Relaxed point defects in SbPAs2Ga4 (Pmn21)

Each is one defect in a periodic cell, named by the atoms that it adds and removes. Nearby atoms may have rearranged, and its site needn't be the most stable one. Unless it was free, the lattice is the bulk crystal's, which may come from another functional.

One interstitial Sb atom (As12Ga24P6Sb7, charge +3), relaxed in r2SCAN+rVV10:
49
Lattice="0 6.9522 -6.6342 8.0423 0 -6.6342 -8.0423 -6.9522 -6.6342" pbc="T T T"
Ga -0.004 -1.034 -17.27
P -0.006 1.228 -16.607
Ga -0.049 1.235 -14.256
Ga 0.001 -5.701 -14.221
Ga -2.323 -2.495 -14.214
Ga 5.934 4.558 -14.09
Ga -4.048 0.972 -13.991
Ga 4.137 1.023 -14.041
As -2.031 -4.702 -13.29
P -4.053 -1.262 -13.266
Sb -0.122 -1.283 -13.333
As -2.057 2.218 -13.273
As 2.033 2.292 -13.338
Sb 2.051 -0.014 -11.792
Ga 1.867 -4.636 -10.853
Ga -4.093 -1.314 -10.912
Ga 6.242 2.393 -10.875
Ga 4.051 5.689 -10.925
Ga -1.903 -4.643 -10.831
Ga 4.281 -1.418 -10.788
Ga -1.862 2.291 -10.847
Ga 1.9 2.605 -10.758
Ga -0.25 -1.175 -10.602
Sb -4.035 -5.813 -9.965
As -6.081 -2.316 -9.966
As 2.006 -2.318 -9.97
Sb -4.016 1.12 -9.997
P 0.05 1.196 -10.001
As 6.044 4.646 -9.988
As -2.152 -2.407 -9.904
Sb 4.109 1.198 -9.917
As 2.036 4.803 -9.895
Ga 0.051 1.245 -7.6
Ga -5.898 -2.458 -7.537
Ga -2.109 -2.479 -7.464
Ga 2.135 -2.268 -7.511
Ga 2.121 4.556 -7.449
Ga 4.006 0.994 -7.27
P 4.036 -1.268 -6.656
As -1.968 2.281 -6.671
As -6.021 -4.701 -6.648
P -4.02 -1.262 -6.614
Sb -0.03 -1.164 -6.625
As 2.023 2.273 -6.635
Sb 0.001 5.798 -6.614
Ga 1.864 2.345 -4.18
Ga 0.032 -0.989 -4.017
As -1.805 -2.421 -3.259
P -0.001 1.238 -3.311

One interstitial Sb atom (As12Ga24P6Sb7, charge -1), loosely relaxed in r2SCAN+rVV10:
49
Lattice="0 6.9522 -6.6342 8.0423 0 -6.6342 -8.0423 -6.9522 -6.6342" pbc="T T T"
Ga 0.049 -1.056 -17.203
P 0.07 1.26 -16.645
Ga 0.018 1.567 -14.319
Ga 0.094 -5.754 -14.185
Ga -2.176 -2.66 -14.144
Ga 5.871 4.559 -14.08
Ga -3.701 0.77 -13.954
Ga 3.993 1.049 -14.005
As -2.119 -4.95 -13.304
P -4.065 -1.467 -13.318
As 2.025 2.296 -13.251
As -2.025 2.553 -13.259
Sb -1.115 -0.255 -12.967
Sb 0.208 -2.713 -12.915
Ga 1.894 -4.543 -10.953
Ga -3.961 -1.294 -10.963
Ga -1.822 -4.6 -10.882
Ga 4.026 -1.271 -10.875
Ga 6.194 2.335 -10.771
Ga -1.833 2.402 -10.791
Ga 1.876 2.366 -10.79
Ga 4.053 5.616 -10.844
Ga -0.015 -0.972 -10.607
As -5.967 -2.334 -9.992
Sb -4.003 1.158 -10.012
Sb -3.911 -5.859 -9.924
As -1.978 -2.31 -9.941
As 2.009 -2.29 -9.941
Sb 4.021 1.148 -9.926
P 0.029 1.278 -9.863
As 1.998 4.634 -9.923
As 6.11 4.613 -9.909
Ga -5.683 -2.567 -7.605
Ga 2.121 -2.415 -7.486
Ga -2.206 -2.193 -7.516
Ga -0.019 1.282 -7.507
Ga 2.058 4.442 -7.461
Ga 3.917 0.838 -7.311
As -5.741 -4.918 -6.738
P 3.96 -1.354 -6.576
P -4.076 -1.163 -6.617
Sb -0.014 -1.155 -6.62
As 2.005 2.197 -6.576
As -2.059 2.278 -6.599
Sb -0.021 5.73 -6.57
Ga 1.946 2.295 -4.121
Ga 0.007 -1.051 -3.993
As -1.99 -2.273 -3.267
P 0.041 1.208 -3.291

One interstitial Sb atom (As12Ga24P6Sb7, charge -3), loosely relaxed in r2SCAN+rVV10:
49
Lattice="0 6.9522 -6.6342 8.0423 0 -6.6342 -8.0423 -6.9522 -6.6342" pbc="T T T"
Ga -0.039 -1.429 -17.297
P 0.127 0.739 -16.64
Ga 0.018 1.309 -14.338
Ga 0.014 -5.763 -14.249
Ga 5.862 4.544 -14.179
Ga -2.091 -2.422 -14.068
Ga -4.006 1.012 -13.957
Ga 3.927 0.932 -13.942
As 2.021 2.412 -13.374
As -1.991 -4.721 -13.291
P -4.02 -1.281 -13.315
Sb 0.033 -1.135 -13.27
As -2.026 2.311 -13.297
Ga 3.641 -2.649 -11.138
Ga -4.139 -1.334 -10.98
Ga -1.566 -4.824 -10.898
Ga 6.149 2.216 -10.882
Ga 1.955 2.509 -10.883
Ga 4.115 5.708 -10.868
Ga 1.885 -4.664 -10.827
Ga -1.964 2.513 -10.806
Ga 0.033 -0.742 -10.7
As -6.012 -2.494 -9.982
Sb 3.966 1.067 -9.989
P 0.013 1.521 -10.018
As 2.049 4.76 -9.976
Sb -3.828 -5.771 -9.945
Sb -4.04 1.092 -9.925
As 5.973 4.431 -9.916
As 2.315 -1.077 -9.726
Sb 0.06 -3.225 -9.646
As -2.176 -1.166 -9.612
Ga -0.033 1.297 -7.655
Ga -5.885 -2.451 -7.518
Ga -2.208 -2.31 -7.453
Ga 2.121 -2.162 -7.51
Ga 2.156 4.53 -7.534
Ga 4.044 1.039 -7.377
As -6.042 -4.748 -6.667
As -2.094 2.262 -6.695
As 2.028 2.253 -6.674
Sb -0.015 5.693 -6.663
P 4.067 -1.189 -6.58
P -4.122 -1.32 -6.506
Sb -0.057 -1.069 -6.545
Ga 1.982 2.207 -4.207
Ga -0.043 -1.028 -3.945
As -2.144 -2.146 -3.338
P 0.036 1.217 -3.344

One interstitial Sb atom (As12Ga24P6Sb7, charge +2, atomic moments summing to 0.5 μB), loosely relaxed in r2SCAN+rVV10:
49
Lattice="0 6.9522 -6.6342 8.0423 0 -6.6342 -8.0423 -6.9522 -6.6342" pbc="T T T"
Ga 0.011 -1.036 -17.26
P -0.006 1.225 -16.602
Ga 0.021 -5.715 -14.239
Ga -2.298 -2.497 -14.2
Ga -0.02 1.216 -14.244
Ga 5.928 4.559 -14.09
Ga -4.011 0.963 -13.976
Ga 4.123 0.979 -14.009
As -2.02 -4.724 -13.314
P -4.039 -1.273 -13.258
Sb -0.089 -1.308 -13.332
As -2.019 2.193 -13.251
As 2.037 2.312 -13.324
Sb 2.03 0.006 -11.801
Ga -1.899 -4.663 -10.862
Ga 4.262 -1.403 -10.87
Ga -4.069 -1.325 -10.899
Ga 6.209 2.397 -10.85
Ga 4.051 5.7 -10.922
Ga 1.859 -4.626 -10.849
Ga -1.9 2.316 -10.815
Ga 1.819 2.618 -10.726
Ga -0.252 -1.104 -10.581
Sb -4.033 -5.807 -9.959
As -6.066 -2.322 -9.958
As 2.004 -2.297 -9.979
Sb -4.042 1.115 -9.975
P -0.011 1.229 -9.955
As 6.047 4.658 -9.979
As -2.111 -2.439 -9.948
Sb 4.057 1.213 -9.926
As 2.033 4.84 -9.892
Ga 0.014 1.257 -7.574
Ga -5.852 -2.469 -7.522
Ga -2.096 -2.528 -7.516
Ga 2.139 -2.258 -7.522
Ga 2.127 4.566 -7.452
Ga 4.001 0.993 -7.29
P -3.935 -1.324 -6.66
P 4.038 -1.259 -6.652
As -6.001 -4.72 -6.65
Sb -0.033 -1.174 -6.646
As -2.001 2.287 -6.644
As 2.018 2.278 -6.641
Sb 0.003 5.793 -6.608
Ga 1.866 2.347 -4.188
Ga 0.021 -0.988 -4.035
As -1.842 -2.382 -3.258
P -0.008 1.241 -3.328

One interstitial Sb atom (As12Ga24P6Sb7, charge -2, atomic moments summing to 0.5 μB), loosely relaxed in r2SCAN+rVV10:
49
Lattice="0 6.9522 -6.6342 8.0423 0 -6.6342 -8.0423 -6.9522 -6.6342" pbc="T T T"
Ga -0.03 -1.412 -17.307
P 0.156 0.782 -16.654
Ga 0.007 -5.772 -14.255
Ga 0.022 1.332 -14.346
Ga 5.86 4.535 -14.169
Ga -2.095 -2.421 -14.078
Ga -4.006 1.009 -13.97
Ga 3.951 0.947 -13.944
As 2.027 2.397 -13.362
As -1.982 -4.713 -13.297
P -4.027 -1.281 -13.339
Sb 0.018 -1.12 -13.282
As -2.03 2.306 -13.296
Ga 3.577 -2.522 -11.057
Ga -4.153 -1.356 -11.013
Ga -1.569 -4.813 -10.91
Ga 1.906 -4.631 -10.88
Ga 6.168 2.207 -10.876
Ga 1.973 2.497 -10.869
Ga 4.124 5.705 -10.855
Ga -1.916 2.496 -10.804
Ga -0.015 -0.728 -10.715
As -6.022 -2.496 -9.988
Sb 3.978 1.05 -9.969
P 0.032 1.515 -10.001
As 2.045 4.758 -9.982
Sb -3.818 -5.769 -9.949
Sb -4 1.086 -9.948
As 5.988 4.433 -9.919
Sb 0.056 -3.214 -9.655
As 2.251 -1.027 -9.651
As -2.212 -1.214 -9.628
Ga -0.014 1.281 -7.637
Ga -5.909 -2.447 -7.527
Ga 2.151 -2.187 -7.461
Ga 2.148 4.526 -7.545
Ga -2.225 -2.321 -7.439
Ga 4.052 1.039 -7.356
As -6.045 -4.75 -6.701
As -2.075 2.255 -6.685
As 2.034 2.252 -6.669
Sb -0.014 5.691 -6.67
P 4.084 -1.189 -6.563
Sb -0.06 -1.103 -6.56
P -4.143 -1.317 -6.514
Ga 1.983 2.199 -4.209
Ga -0.056 -1.051 -3.968
As -2.166 -2.182 -3.332
P 0.041 1.191 -3.343

One interstitial Ga atom (As12Ga25P6Sb6, charge +3), relaxed in r2SCAN+rVV10:
49
Lattice="0 6.9522 -6.6342 8.0423 0 -6.6342 -8.0423 -6.9522 -6.6342" pbc="T T T"
Ga 0.018 -1.103 -17.117
P -0.002 1.237 -16.4
Ga -2.071 -2.381 -14.128
Ga 5.839 4.58 -14.138
Ga 4.039 0.999 -13.951
Ga -3.944 0.945 -13.932
Ga 0.022 1.289 -13.936
As -1.979 -4.714 -13.347
P -3.965 -1.292 -13.266
Sb 0.032 -1.188 -13.224
As -2.057 2.317 -13.22
As 2.088 2.312 -13.235
Ga 0.052 -5.702 -12.136
Ga -4.021 -1.318 -10.911
Ga 4.061 -1.271 -10.91
Ga 6.121 2.392 -10.896
Ga 4.007 5.668 -10.896
Ga -1.858 2.398 -10.768
Ga 1.896 2.373 -10.778
Ga -1.961 -4.537 -10.646
Ga 0.013 -1.01 -10.611
Ga 1.978 -4.539 -10.538
P 0.019 1.249 -9.958
Sb 4.046 1.157 -9.967
As 6.031 4.644 -9.959
As 2 4.666 -9.96
Sb -4.069 -5.82 -9.933
As -6.007 -2.334 -9.936
As -1.983 -2.247 -9.939
As 2.031 -2.225 -9.935
Sb -3.952 1.091 -9.943
Ga 0.025 1.268 -7.594
Ga -5.873 -2.353 -7.466
Ga -2.135 -2.386 -7.491
Ga 2.164 -2.379 -7.485
Ga 2.242 4.571 -7.538
Ga 4.012 0.976 -7.359
As -6.01 -4.712 -6.704
Sb 0.01 -1.177 -6.686
As -2.016 2.303 -6.693
As 2.06 2.313 -6.689
Sb 0.03 5.765 -6.673
P -3.994 -1.255 -6.631
P 4.01 -1.232 -6.619
Ga 1.907 2.39 -4.269
Ga 0.004 -1.105 -4.095
P 0.001 1.214 -3.628
As -1.979 -2.274 -3.306
Ga 0.053 1.235 -1.376

One interstitial Ga atom (As12Ga25P6Sb6, charge +1), relaxed in r2SCAN+rVV10:
49
Lattice="0 6.9522 -6.6342 8.0423 0 -6.6342 -8.0423 -6.9522 -6.6342" pbc="T T T"
Ga 0.005 -1.04 -17.268
P 0.001 1.224 -16.592
Ga 0 -5.701 -14.217
Ga -2.244 -2.459 -14.193
Ga -0.023 1.235 -14.225
Ga 5.91 4.559 -14.105
Ga -4.032 0.977 -13.97
Ga 4.086 1.018 -14.003
As -2.037 -4.696 -13.282
P -4.044 -1.271 -13.269
Sb -0.093 -1.254 -13.309
As -2.043 2.243 -13.267
As 2.029 2.291 -13.302
Ga 2.069 -0.021 -11.914
Ga -4.05 -1.325 -10.901
Ga 4.024 5.669 -10.924
Ga -1.885 -4.62 -10.82
Ga 1.874 -4.611 -10.816
Ga 4.169 -1.354 -10.829
Ga -1.866 2.313 -10.821
Ga 6.2 2.371 -10.835
Ga 1.889 2.463 -10.776
Ga -0.115 -1.1 -10.633
Sb -4.026 -5.818 -9.958
As 2.006 -2.3 -9.977
Sb -4.017 1.118 -9.979
P 0.025 1.21 -9.976
As 6.044 4.646 -9.991
As -2.054 -2.364 -9.93
As -6.059 -2.32 -9.949
Sb 4.069 1.167 -9.931
As 2.017 4.716 -9.929
Ga 0.017 1.251 -7.594
Ga -5.897 -2.438 -7.499
Ga -2.135 -2.442 -7.48
Ga 2.135 -2.347 -7.533
Ga 2.125 4.557 -7.474
Ga 4.013 0.995 -7.302
P 4.01 -1.265 -6.659
As -6.019 -4.703 -6.631
P -4.013 -1.261 -6.618
Sb -0.013 -1.171 -6.64
As -1.998 2.283 -6.647
As 2.018 2.274 -6.639
Sb -0.004 5.788 -6.62
Ga 1.869 2.344 -4.179
Ga 0.022 -1.023 -4.023
As -1.892 -2.374 -3.286
P 0.001 1.224 -3.317

One interstitial Ga atom (As12Ga25P6Sb6, charge +2, atomic moments summing to 0.6 μB), relaxed in r2SCAN+rVV10:
49
Lattice="0 6.9522 -6.6342 8.0423 0 -6.6342 -8.0423 -6.9522 -6.6342" pbc="T T T"
Ga 0.02 -1.088 -17.133
P 0.006 1.258 -16.391
Ga 5.853 4.554 -14.159
Ga -2.096 -2.365 -14.128
Ga 0.025 1.291 -13.978
Ga -3.97 0.972 -13.933
Ga 4.03 0.999 -13.947
As -2.023 -4.679 -13.32
P -3.98 -1.271 -13.259
Sb 0.029 -1.187 -13.227
As -2.054 2.31 -13.221
As 2.085 2.314 -13.224
Ga 0.022 -5.746 -12.136
Ga -4.017 -1.292 -10.901
Ga 4.057 -1.274 -10.911
Ga 6.126 2.393 -10.892
Ga 4.027 5.663 -10.908
Ga -1.859 2.385 -10.774
Ga 1.906 2.371 -10.777
Ga -1.959 -4.529 -10.661
Ga 1.973 -4.522 -10.619
Ga 0.024 -1.024 -10.612
P 0.024 1.244 -9.959
Sb 4.055 1.15 -9.963
As 6.038 4.642 -9.954
As 2.016 4.664 -9.97
Sb -4.062 -5.826 -9.931
As -6.003 -2.326 -9.94
As -1.989 -2.242 -9.929
As 2.044 -2.229 -9.918
Sb -3.969 1.119 -9.929
Ga 0.024 1.265 -7.593
Ga -5.872 -2.36 -7.48
Ga -2.138 -2.388 -7.483
Ga 2.171 -2.379 -7.473
Ga 2.24 4.559 -7.543
Ga 4.026 0.977 -7.357
As -5.994 -4.681 -6.654
Sb 0.011 -1.177 -6.678
As -2.024 2.29 -6.691
As 2.065 2.298 -6.69
Sb 0.029 5.714 -6.678
P -4.003 -1.254 -6.632
P 4.031 -1.245 -6.628
Ga 1.92 2.39 -4.265
Ga 0.011 -1.096 -4.085
P 0.009 1.223 -3.614
As -1.978 -2.284 -3.32
Ga 0.029 1.216 -1.348

P in place of one Ga atom (As12Ga23P7Sb6, charge +1, atomic moments summing to 0.5 μB), loosely relaxed in r2SCAN+rVV10:
48
Lattice="0 6.9522 -6.6342 8.0423 0 -6.6342 -8.0423 -6.9522 -6.6342" pbc="T T T"
Ga 0.025 -1.06 -17.304
P 0.074 1.243 -16.618
Ga -0.024 -5.714 -14.222
Ga 0.054 1.285 -14.21
Ga -2.137 -2.385 -14.139
Ga 5.892 4.564 -14.124
Ga -3.97 0.983 -13.976
Ga 3.994 1.034 -13.931
As -2.023 -4.654 -13.28
P -4.017 -1.259 -13.283
Sb 0.003 -1.153 -13.282
As -2.009 2.293 -13.308
As 2.027 2.327 -13.248
Ga -4.06 -1.321 -10.923
Ga 4.033 -1.272 -10.907
Ga 4.032 5.668 -10.89
P 1.838 -4.58 -10.817
Ga -1.845 -4.542 -10.828
Ga -1.888 2.406 -10.849
Ga 1.847 2.379 -10.79
Ga 6.153 2.363 -10.809
Ga -0.009 -1.005 -10.659
Sb -3.984 -5.795 -9.959
As -1.992 -2.254 -9.959
Sb -4.07 1.144 -9.975
As 2.003 4.666 -9.955
As 6.06 4.66 -9.954
As -6.046 -2.326 -9.93
As 2.011 -2.259 -9.9
Sb 3.997 1.155 -9.943
P -0.037 1.252 -9.946
Ga -0.002 1.277 -7.571
Ga -5.893 -2.386 -7.464
Ga -2.14 -2.37 -7.502
Ga 2.156 4.564 -7.509
Ga 2.158 -2.338 -7.436
Ga 4.022 1.025 -7.32
As -5.996 -4.723 -6.664
P -4.022 -1.239 -6.644
P 4.04 -1.223 -6.624
Sb -0.012 -1.145 -6.627
As -2.04 2.288 -6.647
As 2.023 2.294 -6.638
Sb 0.006 5.771 -6.648
Ga 1.88 2.352 -4.184
Ga 0.001 -1.034 -4.005
As -1.996 -2.285 -3.316
P 0.006 1.229 -3.323

Sb in place of one Ga atom (As12Ga23P6Sb7, charge +1, atomic moments summing to 0.5 μB), relaxed in r2SCAN+rVV10:
48
Lattice="0 6.9522 -6.6342 8.0423 0 -6.6342 -8.0423 -6.9522 -6.6342" pbc="T T T"
Ga -0.004 -1.123 -17.347
P -0.008 1.167 -16.817
Ga -0.025 -5.687 -14.224
Ga -2.184 -2.376 -14.177
Sb 0.013 1.412 -14.224
Ga 5.899 4.564 -14.127
Ga -4.115 0.986 -13.997
Ga 4.114 0.996 -13.955
As -2.038 -4.635 -13.301
P -4.031 -1.244 -13.276
Sb 0.002 -1.233 -13.25
As -2.277 2.364 -13.153
As 2.281 2.394 -13.138
Ga -1.91 -4.568 -10.853
Ga -4.014 -1.289 -10.909
Ga 4.01 -1.305 -10.889
Ga 4.017 5.664 -10.911
Ga 1.894 -4.587 -10.848
Ga 6.163 2.345 -10.816
Ga -1.904 2.381 -10.719
Ga 1.909 2.386 -10.713
Ga 0.003 -1.021 -10.606
Sb -4.02 -5.805 -9.97
As -6.032 -2.311 -9.983
As -1.989 -2.298 -9.951
As 1.989 -2.316 -9.952
P 0.007 1.245 -9.96
As 6.039 4.638 -9.98
Sb -4.039 1.133 -9.933
Sb 4.037 1.123 -9.938
As 2.006 4.679 -9.94
Ga 0.033 1.255 -7.58
Ga -5.851 -2.384 -7.542
Ga -2.154 -2.357 -7.493
Ga 2.181 -2.332 -7.499
Ga 2.152 4.56 -7.497
Ga 4.035 1.027 -7.323
As -6.059 -4.65 -6.662
Sb 0.002 5.777 -6.677
P -4.025 -1.239 -6.625
Sb 0.008 -1.177 -6.627
P 4.045 -1.22 -6.637
As -1.979 2.289 -6.641
As 2.038 2.286 -6.642
Ga 1.87 2.351 -4.19
Ga 0 -1.033 -4.002
As -1.994 -2.28 -3.306
P 0.003 1.232 -3.325

Ga in place of one P atom (As12Ga25P5Sb6, charge -1, atomic moments summing to 0.6 μB), relaxed in r2SCAN+rVV10:
48
Lattice="0 6.9522 -6.6342 8.0423 0 -6.6342 -8.0423 -6.9522 -6.6342" pbc="T T T"
Ga 0.07 -1.069 -17.286
Ga -0.018 1.205 -16.533
Ga -0.02 -5.684 -14.212
Ga -2.135 -2.355 -14.161
Ga -0.013 1.331 -14.177
Ga 5.9 4.575 -14.129
Ga -4.005 1.038 -13.995
Ga 3.983 1.034 -13.952
As -2.05 -4.622 -13.306
P -4.014 -1.217 -13.279
Sb -0.008 -1.127 -13.245
As -2.054 2.313 -13.201
As 2.021 2.312 -13.197
Ga 1.858 -4.564 -10.903
Ga -1.791 -4.514 -10.851
Ga -4.034 -1.255 -10.898
Ga 3.996 -1.304 -10.91
Ga 4.065 5.66 -10.899
Ga 6.161 2.333 -10.819
Ga -1.9 2.364 -10.765
Ga 1.893 2.383 -10.768
Ga -0.02 -1.028 -10.627
Sb -3.946 -5.8 -9.987
As -6.016 -2.365 -9.987
As 6.079 4.621 -9.981
As 1.976 -2.298 -9.944
As -2.03 -2.248 -9.945
Sb 4.02 1.129 -9.942
Sb -4.07 1.177 -9.943
P 0.007 1.253 -9.94
As 2.03 4.676 -9.943
Ga 0.004 1.27 -7.573
Ga -5.92 -2.35 -7.531
Ga -2.162 -2.383 -7.488
Ga 2.156 -2.392 -7.486
Ga 2.161 4.588 -7.495
Ga 4.028 1.027 -7.327
As -6.009 -4.643 -6.701
P -4.041 -1.232 -6.641
Sb -0.002 -1.166 -6.635
P 4.024 -1.236 -6.64
As -2.041 2.285 -6.645
As 2.025 2.297 -6.639
Sb 0.006 5.773 -6.645
Ga 1.909 2.3 -4.17
Ga 0.004 -1.051 -4.007
As -2.008 -2.29 -3.312
P 0.002 1.215 -3.327

Sb in place of one Ga atom (As24Ga47P12Sb13, charge +2), loosely relaxed in r2SCAN+rVV10:
96
Lattice="8.0423 6.9522 -6.6342 -8.0423 6.9522 -6.6342 0 13.9043 6.6342" pbc="T T T"
Ga -0.001 12.786 -10.666
P -0.003 15.111 -10.081
As -2.008 11.581 -9.964
As 2.006 11.579 -9.965
Ga 0.002 8.245 -7.588
Sb 0.003 15.187 -7.553
Ga 0.003 22.177 -7.586
Ga -2.217 11.501 -7.536
Ga 2.222 11.504 -7.537
Ga -2.138 18.575 -7.515
Ga 2.144 18.575 -7.516
Ga -4.092 14.899 -7.358
Ga 4.095 14.9 -7.359
Ga -4.021 7.983 -7.336
Ga 4.023 7.982 -7.336
As -2.022 9.25 -6.628
As -6.012 9.26 -6.642
As 2.025 9.252 -6.628
As 6.014 9.261 -6.642
Sb 0.002 12.594 -6.575
P -4.031 12.667 -6.627
P 4.037 12.668 -6.627
As -2.159 16.281 -6.566
As 2.163 16.283 -6.564
Sb 0.003 19.744 -6.613
Sb 0.005 26.671 -6.644
Ga -4.013 5.641 -4.279
Ga 4.01 5.641 -4.278
Ga -4.012 12.61 -4.261
Ga 4.012 12.61 -4.261
Ga -4.029 19.562 -4.254
Ga 4.03 19.562 -4.254
Ga -6.114 9.343 -4.199
Ga -1.865 9.313 -4.175
Ga 1.861 9.311 -4.174
Ga 6.109 9.347 -4.2
Ga -6.174 16.273 -4.167
Ga 6.173 16.274 -4.166
Ga -1.878 23.196 -4.184
Ga 1.877 23.194 -4.183
Ga -1.881 16.275 -4.082
Ga 1.879 16.274 -4.081
Ga -0.001 5.914 -4.009
Ga 0.001 19.824 -3.993
Ga 0 12.866 -3.923
As -1.993 4.646 -3.318
As 1.992 4.644 -3.318
Sb -4.01 8.078 -3.327
Sb 4.009 8.078 -3.326
P -0.002 8.174 -3.316
As -6.052 11.61 -3.322
As -2.002 11.59 -3.303
As 2.001 11.589 -3.303
As 6.052 11.613 -3.32
Sb -4.035 15.037 -3.306
Sb 4.035 15.037 -3.306
P -0.001 15.129 -3.296
As -6.051 18.551 -3.312
As -1.996 18.569 -3.301
As 1.997 18.568 -3.301
As 6.052 18.553 -3.311
Sb -4.026 21.997 -3.316
Sb 4.027 21.997 -3.316
P -0.001 22.084 -3.317
Ga 0.001 1.301 -0.953
Ga 0.001 8.248 -0.952
Ga -2.128 4.59 -0.87
Ga 2.133 4.59 -0.869
Ga 0.001 15.198 -0.915
Ga -5.885 18.493 -0.861
Ga 5.893 18.493 -0.859
Ga -2.145 11.546 -0.849
Ga 2.151 11.549 -0.848
Ga -2.138 18.5 -0.844
Ga 2.146 18.5 -0.845
Ga -4.016 14.952 -0.683
Ga 4.02 14.953 -0.683
Sb 0.002 5.818 0.001
As -2.017 9.268 0.015
As 2.02 9.269 0.014
P -4.013 12.689 0.011
P 4.019 12.69 0.011
Sb 0.001 12.755 0.011
As -6.012 16.214 0.003
As -2.025 16.217 0.007
As 2.029 16.217 0.006
As 6.017 16.214 0.002
P -4.018 19.633 -0.004
P 4.025 19.633 -0.003
Sb 0.004 19.725 0.009
Ga -1.872 16.266 2.459
Ga 1.871 16.265 2.458
Ga 0.001 5.933 2.609
Ga 0.001 12.871 2.63
P 0 8.181 3.319
P 0 15.132 3.317

Ga in place of one Sb atom (As24Ga49P12Sb11, charge -2), relaxed in r2SCAN+rVV10:
96
Lattice="8.0423 6.9522 -6.6342 -8.0423 6.9522 -6.6342 0 13.9043 6.6342" pbc="T T T"
Ga -0.005 12.876 -10.652
As -2.006 11.612 -9.951
As 1.993 11.607 -9.951
P -0.007 15.141 -9.959
Ga -0.005 8.255 -7.577
Ga -0.004 15.21 -7.587
Ga -0.004 22.166 -7.605
Ga -2.172 11.556 -7.49
Ga 2.161 11.556 -7.49
Ga -2.158 18.5 -7.523
Ga 2.148 18.501 -7.522
Ga -4.05 7.997 -7.316
Ga 4.041 7.998 -7.318
Ga -4.037 14.941 -7.31
Ga 4.031 14.939 -7.31
As -6.006 9.305 -6.635
As -2.041 9.264 -6.64
As 2.03 9.265 -6.638
As 5.998 9.304 -6.636
P -4.039 12.675 -6.636
P 4.029 12.675 -6.639
Sb -0.007 12.765 -6.642
As -2.032 16.222 -6.636
As 2.024 16.221 -6.638
Sb -0.006 19.726 -6.647
Sb -0.005 26.699 -6.64
Ga -4.002 5.652 -4.263
Ga 3.987 5.653 -4.261
Ga -4.038 12.591 -4.272
Ga 4.019 12.596 -4.276
Ga -4.03 19.572 -4.267
Ga 4.016 19.569 -4.269
Ga -6.167 9.332 -4.183
Ga -1.871 9.305 -4.178
Ga 1.856 9.305 -4.175
Ga 6.152 9.332 -4.183
Ga -6.185 16.26 -4.199
Ga -1.881 16.266 -4.184
Ga 1.871 16.262 -4.187
Ga 6.174 16.261 -4.2
Ga -1.884 23.23 -4.173
Ga 1.869 23.225 -4.176
Ga -0.008 5.918 -3.996
Ga -0.01 12.864 -4.016
Ga -0.006 19.824 -4.029
As -2.002 4.657 -3.279
As 1.987 4.653 -3.281
Sb -4.027 8.092 -3.309
Sb 4.014 8.092 -3.309
P -0.007 8.184 -3.31
As -6.082 11.622 -3.327
As -2.002 11.595 -3.312
As 1.986 11.597 -3.314
As 6.062 11.624 -3.327
Sb -4.027 15.043 -3.324
Sb 4.018 15.045 -3.321
P -0.006 15.132 -3.316
As -6.056 18.549 -3.322
As 1.988 18.55 -3.318
As 6.042 18.55 -3.321
As -2 18.554 -3.317
Sb -4.029 22.006 -3.311
Sb 4.017 22.005 -3.313
P -0.008 22.085 -3.317
Ga -0.003 1.347 -0.925
Ga -0.002 8.029 -0.907
Ga -2.16 11.519 -0.853
Ga 2.151 11.522 -0.854
Ga -0.003 15.191 -0.944
Ga -5.905 18.509 -0.863
Ga -2.146 18.496 -0.859
Ga 2.138 18.498 -0.859
Ga 5.896 18.506 -0.862
Ga -1.986 4.712 -0.769
Ga 1.976 4.716 -0.769
Ga -4.031 14.948 -0.704
Ga 4.022 14.947 -0.702
Ga -0.006 5.812 -0.004
As -2.004 9.244 -0.015
As 1.998 9.245 -0.015
P -4.027 12.69 -0.003
P 4.018 12.689 -0.001
Sb -0.004 12.753 0.003
As -6.023 16.224 0.003
As -2.03 16.208 0.002
As 2.023 16.21 0.003
As 6.014 16.222 0.005
P -4.022 19.631 -0.004
P 4.015 19.632 -0.003
Sb -0.006 19.723 0.004
Ga -0.011 5.942 2.396
Ga -1.88 16.302 2.465
Ga 1.865 16.297 2.467
Ga -0.007 12.885 2.626
P -0.006 8.17 3.312
P -0.008 15.148 3.325
